Relaxed structures: Ba2IrCuO6

One point defect at a time was put into Ba2IrCuO6: Ba vacancy; H interstitial. The perfect cell has 30 atoms. Its lattice was held, and the atoms relaxed.

A neutral Ba vacancy in Ba2IrCuO6 (I4/m), 30-atom cell, spin-polarized, not the ground state, relaxed in r2SCAN (doubtful):
{"group": "I-4", "cell": {"a": 5.555, "c": 25.838}, "sites": [["Ba", "2c", 0, 0.5, 0.25], ["Ba", "4f", 0, 0.5, 0.0848], ["Ba", "4f", 0, 0.5, 0.5873], ["Cu", "2b", 0, 0, 0.5], ["Cu", "4e", 0, 0, 0.1796], ["Ir", "2a", 0, 0, 0], ["Ir", "4e", 0, 0, 0.3296], ["O", "4e", 0, 0, 0.0737], ["O", "4e", 0, 0, 0.2572], ["O", "4e", 0, 0, 0.4053], ["O", "8g", 0.2331, 0.2614, 0.9998], ["O", "8g", 0.2375, 0.2509, 0.3347], ["O", "8g", 0.2404, 0.753, 0.3348]]}

A neutral Ba vacancy in Ba2IrCuO6 (I4/m), 30-atom cell, spin-polarized, not the ground state, relaxed in PBEsol (doubtful):
{"group": "I-4", "cell": {"a": 5.527, "c": 25.642}, "sites": [["Ba", "2c", 0, 0.5, 0.25], ["Ba", "4f", 0, 0.5, 0.0849], ["Ba", "4f", 0, 0.5, 0.5888], ["Cu", "2b", 0, 0, 0.5], ["Cu", "4e", 0, 0, 0.1818], ["Ir", "2a", 0, 0, 0], ["Ir", "4e", 0, 0, 0.3301], ["O", "4e", 0, 0, 0.074], ["O", "4e", 0, 0, 0.2569], ["O", "4e", 0, 0, 0.4069], ["O", "8g", 0.2132, 0.2765, 0.9966], ["O", "8g", 0.2374, 0.2495, 0.3354], ["O", "8g", 0.2399, 0.7527, 0.3358]]}

A neutral H interstitial in Ba2IrCuO6 (I4/m), 30-atom cell, spin-polarized, not the ground state, relaxed in r2SCAN:
31
Lattice="0 5.5547 0 5.5547 0 0 2.7774 -2.7774 -12.9188" pbc="T T T"
O 5.524 0.024 -11.056
Ba 2.78 0.011 -10.732
Ba 5.568 2.78 -10.652
O 2.783 2.792 -10.572
O 4.218 -1.455 -8.639
O 7.026 -1.327 -8.643
Cu 5.559 0.01 -8.593
O 4.091 1.349 -8.64
O 6.901 1.473 -8.643
Ir 2.782 2.788 -8.636
O 2.78 2.788 -6.707
Ba 2.781 0.01 -6.522
Ba 5.558 2.788 -6.505
O 5.557 0.011 -6.32
Ir 5.559 0.011 -4.39
O 1.441 1.323 -4.388
O 4.248 1.45 -4.384
Cu 2.781 2.788 -4.434
O 1.313 4.126 -4.387
O 4.124 4.25 -4.383
O 5.56 0.015 -2.455
Ba 2.79 0.003 -2.374
Ba 5.557 2.788 -2.294
O 2.747 2.801 -1.971
Cu 5.353 -0.009 -0.054
H 1.775 0.685 -0.054
O 3.834 1.18 -0.054
O 1.219 1.494 -0.054
Ir 2.816 2.869 -0.054
O 4.413 3.897 -0.054
O 1.62 4.439 -0.054

A neutral H interstitial in Ba2IrCuO6 (I4/m), 30-atom cell, spin-polarized, not the ground state, relaxed in PBEsol:
31
Lattice="0 5.5266 0 5.5266 0 0 2.7633 -2.7633 -12.8211" pbc="T T T"
O 5.485 0.036 -10.962
Ba 2.768 0.006 -10.634
Ba 5.538 2.776 -10.556
O 2.774 2.776 -10.511
O 4.199 -1.45 -8.57
O 6.991 -1.318 -8.591
O 4.065 1.339 -8.58
O 6.863 1.468 -8.579
Ir 2.766 2.774 -8.569
Cu 5.53 0.013 -8.492
O 2.765 2.775 -6.634
Ba 2.766 0.011 -6.474
Ba 5.529 2.774 -6.454
O 5.529 0.012 -6.294
Ir 5.529 0.01 -4.359
O 1.435 1.313 -4.358
Cu 2.767 2.777 -4.436
O 4.228 1.445 -4.338
O 1.302 4.102 -4.348
O 4.1 4.231 -4.349
Ba 2.774 0.012 -2.372
O 5.538 0.013 -2.418
Ba 5.531 2.769 -2.295
O 2.721 2.799 -1.966
H 1.762 0.659 -0.054
O 3.784 1.16 -0.054
O 1.219 1.503 -0.054
Ir 2.803 2.861 -0.054
O 4.428 3.832 -0.054
O 1.654 4.448 -0.054
Cu 5.303 5.506 -0.054
